Relaxed structures: Hf5C3Sn2

One point defect at a time was put into Hf5C3Sn2: Sn vacancy; Hf vacancy (site 3 of 3). The perfect cell has 30 atoms. Its lattice was held, and the atoms relaxed.

A neutral Sn vacancy in Hf5C3Sn2 (C2/m), 30-atom cell, relaxed in r2SCAN:
29
Lattice="-4.9925 -2.8824 0.0028 4.9939 -2.885 -0.0014 1.657 0.9567 17.0337" pbc="T T T"
Hf -1.661 -2.883 0.017
Hf 1.667 -2.882 0.016
Hf 0.003 0.002 0.024
C 0.003 -3.83 1.417
C -1.672 -0.965 1.418
C 1.679 -0.967 1.415
Hf -3.304 -1.907 2.54
Hf 0.004 -1.945 2.541
Hf 3.312 -1.909 2.54
Sn -1.669 -2.884 4.913
Sn 1.662 -2.888 4.912
Hf -3.318 -1.915 7.276
Hf -0.007 -1.948 7.275
Hf 3.303 -1.917 7.273
C -0.006 -3.834 8.472
C -1.684 -0.973 8.472
C 1.671 -0.973 8.47
Hf -1.67 -2.887 9.711
Hf 1.659 -2.888 9.709
Hf -0.006 -0.004 9.688
Sn -3.339 -1.928 12.118
Sn -0.006 -1.919 12.116
Sn 3.329 -1.93 12.115
Hf -1.669 -2.887 14.529
Hf 1.66 -2.887 14.527
Hf -0.006 -0.003 14.53
C -0.002 -3.849 15.681
C -1.671 -0.965 15.681
C 1.66 -0.963 15.679

A neutral Sn vacancy in Hf5C3Sn2 (C2/m), 30-atom cell, relaxed in PBEsol:
29
Lattice="-4.9555 -2.861 0.0039 4.9572 -2.8641 -0.002 1.6419 0.9481 16.9389" pbc="T T T"
Hf -1.649 -2.861 0.02
Hf 1.655 -2.861 0.018
Hf 0.002 0.001 0.026
C 0.003 -3.804 1.403
C -1.658 -0.957 1.404
C 1.664 -0.959 1.401
Hf -3.281 -1.894 2.527
Hf 0.004 -1.928 2.528
Hf 3.289 -1.897 2.526
Sn -1.657 -2.864 4.884
Sn 1.649 -2.867 4.882
Hf -3.296 -1.903 7.232
Hf -0.008 -1.933 7.23
Hf 3.279 -1.904 7.228
C -0.007 -3.809 8.424
C -1.671 -0.965 8.424
C 1.655 -0.965 8.422
Hf -0.008 -0.004 9.635
Hf -1.658 -2.866 9.656
Hf 1.646 -2.867 9.654
Sn 3.301 -1.916 12.049
Sn -3.314 -1.914 12.053
Sn -0.007 -1.908 12.051
Hf 1.645 -2.868 14.45
Hf -1.66 -2.867 14.452
Hf -0.009 -0.005 14.452
C -0.006 -3.822 15.601
C -1.661 -0.959 15.601
C 1.644 -0.958 15.599

A neutral Hf vacancy (site 3 of 3) in Hf5C3Sn2 (C2/m), 30-atom cell, relaxed in r2SCAN:
29
Lattice="-4.9925 -2.8824 0.0028 4.9939 -2.885 -0.0014 1.657 0.9567 17.0337" pbc="T T T"
C 0 -3.846 1.4
C -1.665 -0.961 1.355
C 1.664 -0.962 1.399
Hf -3.34 -1.929 2.544
Hf 0.011 -1.93 2.542
Hf 3.328 -1.911 2.541
Sn -1.666 -2.874 4.899
Sn 1.672 -2.89 4.898
Sn -0.011 -0.006 4.896
Hf -3.334 -1.925 7.274
Hf -0.002 -1.921 7.273
Hf 3.329 -1.926 7.271
C -0.002 -3.847 8.488
C -1.667 -0.962 8.488
C 1.662 -0.963 8.487
Hf -1.666 -2.885 9.695
Hf 1.662 -2.885 9.693
Hf -0.002 -0.001 9.726
Sn -3.339 -1.928 12.125
Sn -0.006 -1.913 12.126
Sn 3.334 -1.933 12.124
Hf -1.671 -2.887 14.572
Hf 1.658 -2.889 14.571
C -0.007 -3.715 15.715
C -1.788 -1.032 15.716
C 1.773 -1.033 15.713
Hf 3.364 -1.952 17.014
Hf -0.007 -1.878 17.015
Hf 1.613 0.931 17.014

A neutral Hf vacancy (site 3 of 3) in Hf5C3Sn2 (C2/m), 30-atom cell, relaxed in PBEsol:
29
Lattice="-4.9555 -2.861 0.0039 4.9572 -2.8641 -0.002 1.6419 0.9481 16.9389" pbc="T T T"
C -1.653 -0.954 1.344
C 0 -3.818 1.381
C 1.651 -0.955 1.379
Hf -3.316 -1.914 2.526
Hf 0.01 -1.916 2.525
Hf 3.303 -1.898 2.523
Sn -1.654 -2.856 4.871
Sn 1.657 -2.869 4.869
Sn -0.01 -0.006 4.867
Hf -3.311 -1.911 7.236
Hf -0.003 -1.908 7.234
Hf 3.303 -1.913 7.232
C -0.002 -3.819 8.445
C -1.656 -0.956 8.445
C 1.649 -0.957 8.443
Hf -1.655 -2.864 9.648
Hf 1.649 -2.865 9.646
Hf -0.003 -0.002 9.675
Sn -3.322 -1.918 12.07
Sn -0.006 -1.894 12.07
Sn 3.314 -1.922 12.068
Hf -1.662 -2.868 14.487
Hf 1.643 -2.87 14.485
C -0.01 -3.706 15.624
C -1.764 -1.018 15.625
C 1.742 -1.019 15.622
Hf -0.01 -1.868 16.921
Hf 3.334 -1.939 16.919
Hf 1.6 0.924 16.919
